Relaxed structures: Sc4RuCo

In Sc4RuCo at 4 GPa, every Co atom was replaced by Fe, Ni, Rh or Ir. Each began in the structure of Sc4RuCo, and the atoms and the lattice relaxed at 4 GPa within its symmetry.

Sc4RuCo (I422), at 4 GPa, relaxed in rev-vdW-DF2 (VASP):
{"group": "I422", "cell": {"a": 6.2, "c": 5.661}, "sites": [["Co", "2a", 0, 0, 0], ["Ru", "2b", 0, 0, 0.5], ["Sc", "8j", 0.176, 0.324, 0.75]]}

Sc4RuCo (I422), at 4 GPa, relaxed in TM (VASP):
{"group": "I422", "cell": {"a": 6.239, "c": 5.648}, "sites": [["Co", "2a", 0, 0, 0], ["Ru", "2b", 0, 0, 0.5], ["Sc", "8j", 0.1757, 0.3243, 0.75]]}

Sc4RuCo (I422), at 4 GPa, relaxed in r2SCAN+SOC (our DFT code):
{"group": "I422", "cell": {"a": 6.234, "c": 5.693}, "sites": [["Co", "2a", 0, 0, 0], ["Ru", "2b", 0, 0, 0.5], ["Sc", "8j", 0.1776, 0.3224, 0.75]]}

Sc4RuCo (I422), at 4 GPa, relaxed in HSEsol (our DFT code):
{"group": "I422", "cell": {"a": 6.166, "c": 5.681}, "sites": [["Co", "2a", 0, 0, 0], ["Ru", "2b", 0, 0, 0.5], ["Sc", "8j", 0.1796, 0.3204, 0.75]]}

Sc4RuCo (I422), at 4 GPa, relaxed in LDA (SIESTA):
{"group": "I422", "cell": {"a": 6.1, "c": 5.559}, "sites": [["Co", "2a", 0, 0, 0], ["Ru", "2b", 0, 0, 0.5], ["Sc", "8j", 0.1758, 0.3242, 0.75]]}

Sc4RuFe (I422), at 4 GPa, relaxed in r2SCAN (our DFT code):
{"group": "I422", "cell": {"a": 6.203, "c": 5.742}, "sites": [["Fe", "2a", 0, 0, 0], ["Ru", "2b", 0, 0, 0.5], ["Sc", "8j", 0.1782, 0.3218, 0.75]]}

Sc4RuFe (I422), at 4 GPa, relaxed in PBEsol (our DFT code):
{"group": "I422", "cell": {"a": 6.152, "c": 5.662}, "sites": [["Fe", "2a", 0, 0, 0], ["Ru", "2b", 0, 0, 0.5], ["Sc", "8j", 0.1773, 0.3227, 0.75]]}

Sc4RuFe (I422), at 4 GPa, relaxed in HSE06 (our DFT code):
{"group": "I422", "cell": {"a": 6.172, "c": 5.815}, "sites": [["Fe", "2a", 0, 0, 0], ["Ru", "2b", 0, 0, 0.5], ["Sc", "8j", 0.1813, 0.3187, 0.75]]}

Sc4RuNi (I422), at 4 GPa, relaxed in r2SCAN (our DFT code):
{"group": "I422", "cell": {"a": 6.311, "c": 5.603}, "sites": [["Ni", "2a", 0, 0, 0], ["Ru", "2b", 0, 0, 0.5], ["Sc", "8j", 0.1748, 0.3252, 0.75]]}

Sc4RuNi (I422), at 4 GPa, relaxed in PBEsol (our DFT code):
{"group": "I422", "cell": {"a": 6.252, "c": 5.539}, "sites": [["Ni", "2a", 0, 0, 0], ["Ru", "2b", 0, 0, 0.5], ["Sc", "8j", 0.174, 0.326, 0.75]]}

Sc4RuNi (I422), at 4 GPa, relaxed in HSE06 (our DFT code):
{"group": "I422", "cell": {"a": 6.314, "c": 5.626}, "sites": [["Ni", "2a", 0, 0, 0], ["Ru", "2b", 0, 0, 0.5], ["Sc", "8j", 0.1756, 0.3244, 0.75]]}

Sc4RuRh (I422), at 4 GPa, relaxed in r2SCAN (our DFT code):
{"group": "I422", "cell": {"a": 6.288, "c": 5.819}, "sites": [["Rh", "2a", 0, 0, 0], ["Ru", "2b", 0, 0, 0.5], ["Sc", "8j", 0.1771, 0.3229, 0.75]]}

Sc4RuRh (I422), at 4 GPa, relaxed in PBEsol (our DFT code):
{"group": "I422", "cell": {"a": 6.233, "c": 5.755}, "sites": [["Rh", "2a", 0, 0, 0], ["Ru", "2b", 0, 0, 0.5], ["Sc", "8j", 0.1762, 0.3238, 0.75]]}

Sc4RuRh (I422), at 4 GPa, relaxed in HSE06 (our DFT code):
{"group": "I422", "cell": {"a": 6.291, "c": 5.83}, "sites": [["Rh", "2a", 0, 0, 0], ["Ru", "2b", 0, 0, 0.5], ["Sc", "8j", 0.1789, 0.3211, 0.75]]}

Sc4RuIr (I422), at 4 GPa, relaxed in r2SCAN (our DFT code):
{"group": "I422", "cell": {"a": 6.295, "c": 5.838}, "sites": [["Ir", "2a", 0, 0, 0], ["Ru", "2b", 0, 0, 0.5], ["Sc", "8j", 0.1785, 0.3215, 0.75]]}

Sc4RuIr (I422), at 4 GPa, relaxed in PBEsol (our DFT code):
{"group": "I422", "cell": {"a": 6.243, "c": 5.772}, "sites": [["Ir", "2a", 0, 0, 0], ["Ru", "2b", 0, 0, 0.5], ["Sc", "8j", 0.1773, 0.3227, 0.75]]}

Sc4RuIr (I422), at 4 GPa, relaxed in rev-vdW-DF2 (VASP):
{"group": "I422", "cell": {"a": 6.264, "c": 5.816}, "sites": [["Ir", "2a", 0, 0, 0], ["Ru", "2b", 0, 0, 0.5], ["Sc", "8j", 0.1768, 0.3232, 0.75]]}

Sc4RuIr (I422), at 4 GPa, relaxed in TM (VASP):
{"group": "I422", "cell": {"a": 6.301, "c": 5.781}, "sites": [["Ir", "2a", 0, 0, 0], ["Ru", "2b", 0, 0, 0.5], ["Sc", "8j", 0.1759, 0.3241, 0.75]]}

Sc4RuIr (I422), at 4 GPa, relaxed in r2SCAN+SOC (our DFT code):
{"group": "I422", "cell": {"a": 6.298, "c": 5.83}, "sites": [["Ir", "2a", 0, 0, 0], ["Ru", "2b", 0, 0, 0.5], ["Sc", "8j", 0.1787, 0.3213, 0.75]]}

Sc4RuIr (I422), at 4 GPa, relaxed in HSEsol (our DFT code):
{"group": "I422", "cell": {"a": 6.246, "c": 5.803}, "sites": [["Ir", "2a", 0, 0, 0], ["Ru", "2b", 0, 0, 0.5], ["Sc", "8j", 0.18, 0.32, 0.75]]}

Sc4RuIr (I422), at 4 GPa, relaxed in HSE06 (our DFT code):
{"group": "I422", "cell": {"a": 6.297, "c": 5.85}, "sites": [["Ir", "2a", 0, 0, 0], ["Ru", "2b", 0, 0, 0.5], ["Sc", "8j", 0.1803, 0.3197, 0.75]]}

Sc4RuIr (I422), at 4 GPa, relaxed in LDA (SIESTA):
{"group": "I422", "cell": {"a": 6.17, "c": 5.725}, "sites": [["Ir", "2a", 0, 0, 0], ["Ru", "2b", 0, 0, 0.5], ["Sc", "8j", 0.1764, 0.3236, 0.75]]}
